Relaxed structures: C2/m NbAs2(001) on C2/m CuAl(10-1)

10 cells of NbAs2(001) on 4 of CuAl(10-1), with [150] along [101]; the film is strained by +2.3% and −2.3% in the plane and +0.2% along its normal. The learned potential PET-MAD placed the film on the substrate, for up to three pairs of terminations. DFT then relaxed up to 6 Å on each side of the interface, with the rest of the substrate held and the rest of the film rigid, and the same atoms of each slab alone.

The interface (Al80As80Cu80Nb40), relaxed in r2SCAN+rVV10:
280
Lattice="0 9.7954 0 -16.2487 0 0 0 0 40.32" pbc="T T F"
Al -14.222 6.399 7.061
Al -10.16 6.399 7.061
Al -6.098 6.399 7.061
Al -2.036 6.399 7.061
Al -12.188 8.195 7.546
Al -8.126 8.195 7.546
Al -4.064 8.195 7.546
Al -0.001 8.195 7.546
Cu -12.188 1.003 7.896
Cu -8.126 1.003 7.896
Cu -4.063 1.003 7.896
Cu -0.001 1.003 7.896
Al -12.188 3.604 8.308
Al -8.126 3.604 8.308
Al -4.064 3.604 8.308
Al -0.002 3.604 8.308
Al -14.219 9.722 8.643
Al -10.157 9.722 8.643
Al -6.095 9.722 8.643
Al -2.033 9.722 8.643
Cu -14.218 2.321 8.789
Cu -10.156 2.321 8.789
Cu -6.094 2.321 8.789
Cu -2.032 2.321 8.789
Cu -14.219 4.835 8.939
Cu -10.157 4.835 8.939
Cu -6.095 4.835 8.939
Cu -2.033 4.835 8.939
Cu -14.22 7.428 9.266
Cu -10.158 7.428 9.266
Cu -6.096 7.428 9.266
Cu -2.034 7.428 9.266
Al -12.187 6.081 9.682
Al -8.125 6.081 9.682
Al -4.063 6.081 9.682
Al -0.001 6.081 9.682
Cu -12.188 8.745 10.038
Cu -8.126 8.745 10.038
Cu -4.064 8.745 10.038
Cu -0.001 8.745 10.038
Al -12.188 1.45 10.276
Al -8.126 1.45 10.276
Al -4.064 1.45 10.276
Al -0.002 1.45 10.276
Al -14.218 3.339 10.991
Al -10.156 3.339 10.991
Al -6.094 3.339 10.991
Al -2.032 3.339 10.991
Cu -14.218 5.925 11.271
Cu -10.156 5.925 11.271
Cu -6.094 5.925 11.271
Cu -2.031 5.925 11.271
Al -14.217 8.65 11.534
Al -10.155 8.65 11.534
Al -6.093 8.65 11.534
Al -2.031 8.65 11.534
Cu -12.188 7.272 12.175
Cu -8.126 7.272 12.175
Cu -4.063 7.272 12.175
Cu -0.001 7.272 12.175
Al -12.186 4.898 12.317
Al -8.123 4.898 12.317
Al -4.061 4.898 12.317
Al 0.001 4.898 12.317
Cu -12.188 0.006 12.354
Cu -8.126 0.006 12.354
Cu -4.064 0.006 12.354
Cu -0.002 0.006 12.354
Cu -12.187 2.539 12.438
Cu -8.124 2.539 12.438
Cu -4.062 2.539 12.438
Cu 0 2.539 12.438
Al -14.218 1.212 13.12
Al -10.155 1.212 13.12
Al -6.093 1.212 13.12
Al -2.031 1.212 13.12
Cu -14.218 3.843 13.431
Cu -10.155 3.843 13.431
Cu -6.093 3.843 13.431
Cu -2.031 3.843 13.431
Al -14.218 6.436 13.642
Al -10.155 6.436 13.642
Al -6.093 6.436 13.642
Al -2.031 6.436 13.642
Al -12.187 8.278 14.404
Al -8.124 8.278 14.404
Al -4.062 8.278 14.404
Al 0 8.278 14.404
Cu -12.187 1.076 14.615
Cu -8.124 1.076 14.615
Cu -4.062 1.076 14.615
Cu 0 1.076 14.615
Al -12.161 3.711 14.909
Al -8.119 3.746 14.942
Al -0.01 3.751 14.918
Al -4.087 3.743 14.954
Cu -10.125 2.347 15.479
Cu -14.222 2.372 15.513
Cu -6.108 2.365 15.51
Cu -2.046 2.416 15.559
Cu -14.232 4.988 15.603
Cu -2.06 4.999 15.628
Cu -10.146 4.96 15.71
Cu -6.12 4.962 15.728
Al -10.102 9.75 15.713
Al -6.121 9.764 15.802
Al -14.231 0.026 15.895
Cu -14.206 7.436 15.909
Cu -10.134 7.391 15.92
Cu -6.114 7.39 15.928
Cu -2.055 7.464 15.872
Al -2.027 0.05 15.968
Al -0.019 6.142 16.516
Al -12.157 6.099 16.684
Al -4.114 6.085 16.711
Al -8.136 6.052 16.767
Cu -12.157 8.685 16.824
Cu -8.093 8.65 16.876
Cu -4.102 8.676 16.905
Al -11.981 1.41 16.976
Al -4.217 1.545 16.998
Al -8.151 1.557 16.96
Al -0.011 1.814 16.98
Cu -16.244 8.761 16.966
Al -13.403 3.657 17.374
Al -10.221 3.456 17.604
Al -2.473 3.737 17.608
Al -6.149 3.49 17.661
Cu -14.228 5.857 18.099
Cu -2.066 6.093 18.108
Cu -10.113 5.942 18.319
Cu -6.2 5.973 18.367
Al -10.136 8.561 18.426
Al -14.291 1.24 18.603
Al -14.171 8.34 18.566
Al -1.979 1.329 18.666
Al -6.103 8.534 18.71
Al -1.979 8.508 18.677
Al -0.143 4.747 18.941
Cu -8.129 0.107 18.955
Cu -16.204 7.134 18.964
Cu -12.076 7.278 19.029
Cu -12.229 0.004 19.097
Cu -4.037 0.09 19.073
Cu -12.216 2.453 19.122
Cu -8.168 2.594 19.078
Cu -4.079 2.598 19.141
Cu -4.055 7.394 19.144
Cu -8.167 7.409 19.395
Cu -14.298 3.634 19.519
Al -4.022 5.078 19.454
Al -12.387 4.987 19.604
Cu -16.197 9.596 19.603
Al -6.089 1.417 19.738
Cu -0.001 2.265 19.671
Al -10.192 1.14 19.781
Al -8.246 5.026 19.766
Cu -10.296 3.695 19.893
Cu -2.015 3.547 20.05
Cu -6.153 3.88 19.962
Nb -2.404 0.779 21.312
Nb -5.719 6.532 21.28
Nb -13.851 1.709 21.368
Nb -10.54 5.782 21.449
Nb -0.838 7.54 21.369
Nb -12.201 8.576 21.425
Nb -7.333 9.483 21.441
Nb -15.444 4.634 21.517
Nb -8.791 2.685 21.678
Nb -4.086 3.638 21.715
As -8.239 7.047 21.924
As -3.384 8.023 21.855
As -14.77 9.009 21.926
As -4.99 1.15 22.049
As -11.488 3.152 21.997
As -1.751 5.094 21.986
As -13.138 6.104 21.958
As -9.892 0.182 22.105
As -0.158 2.14 22.096
As -6.643 4.127 22.226
As -12.512 0.544 23.439
As -5.968 8.318 23.4
As -1.131 9.335 23.387
As -14.126 3.437 23.469
As -9.288 4.491 23.543
As -4.402 5.492 23.521
As -15.773 6.438 23.479
As -10.902 7.418 23.514
As -7.588 1.409 23.606
As -2.731 2.409 23.569
Nb -3.67 9.743 24.042
Nb -15.067 0.958 24.06
Nb -10.205 1.973 24.102
Nb -0.458 3.906 24.096
Nb -11.841 4.913 24.054
Nb -6.953 5.92 24.096
Nb -2.09 6.874 24.068
Nb -13.455 7.852 24.079
Nb -8.558 8.769 24.103
Nb -5.332 2.881 24.169
As -10.13 0.05 25.976
As -5.23 0.97 25.988
As -0.368 2.003 25.978
As -11.77 3.022 25.977
As -6.894 3.994 25.989
As -2.022 4.977 25.971
As -13.389 5.949 25.972
As -8.506 6.914 25.999
As -3.625 7.901 25.977
As -15.009 8.88 25.976
As -2.462 0.715 26.354
As -13.836 1.694 26.354
As -8.961 2.674 26.354
As -4.086 3.653 26.354
As -15.46 4.633 26.354
As -10.586 5.612 26.354
As -5.711 6.592 26.354
As -0.837 7.571 26.354
As -12.211 8.551 26.354
As -7.336 9.53 26.354
Nb -8.892 0.79 28.234
Nb -4.017 1.77 28.234
Nb -15.391 2.749 28.234
Nb -10.517 3.729 28.234
Nb -5.642 4.708 28.234
Nb -0.767 5.688 28.234
Nb -12.142 6.668 28.234
Nb -7.267 7.647 28.234
Nb -2.392 8.627 28.234
Nb -13.766 9.606 28.234
As -0.105 0.252 28.793
As -11.479 1.231 28.793
As -6.605 2.211 28.793
As -1.73 3.19 28.793
As -13.104 4.17 28.793
As -8.23 5.149 28.793
As -3.355 6.129 28.793
As -14.729 7.109 28.793
As -9.854 8.088 28.793
As -4.98 9.068 28.793
As -2.791 0.538 30.363
As -14.165 1.518 30.363
As -9.29 2.497 30.363
As -4.416 3.477 30.363
As -15.79 4.456 30.363
As -10.915 5.436 30.363
As -6.04 6.415 30.363
As -1.166 7.395 30.363
As -12.54 8.374 30.363
As -7.665 9.354 30.363
Nb -10.245 0.007 30.868
Nb -5.37 0.986 30.868
Nb -0.495 1.966 30.868
Nb -11.87 2.945 30.868
Nb -6.995 3.925 30.868
Nb -2.12 4.904 30.868
Nb -13.494 5.884 30.868
Nb -8.62 6.864 30.868
Nb -3.745 7.843 30.868
Nb -15.119 8.823 30.868
As -0.372 0.107 32.907
As -11.746 1.086 32.907
As -6.872 2.066 32.907
As -1.997 3.046 32.907
As -13.371 4.025 32.907
As -8.497 5.005 32.907
As -3.622 5.984 32.907
As -14.996 6.964 32.907
As -10.121 7.943 32.907
As -5.247 8.923 32.907
As -9.436 0.456 33.344
As -4.561 1.436 33.344
As -15.936 2.415 33.344
As -11.061 3.395 33.344
As -6.186 4.374 33.344
As -1.312 5.354 33.344
As -12.686 6.333 33.344
As -7.811 7.313 33.344
As -2.937 8.293 33.344
As -14.311 9.272 33.344
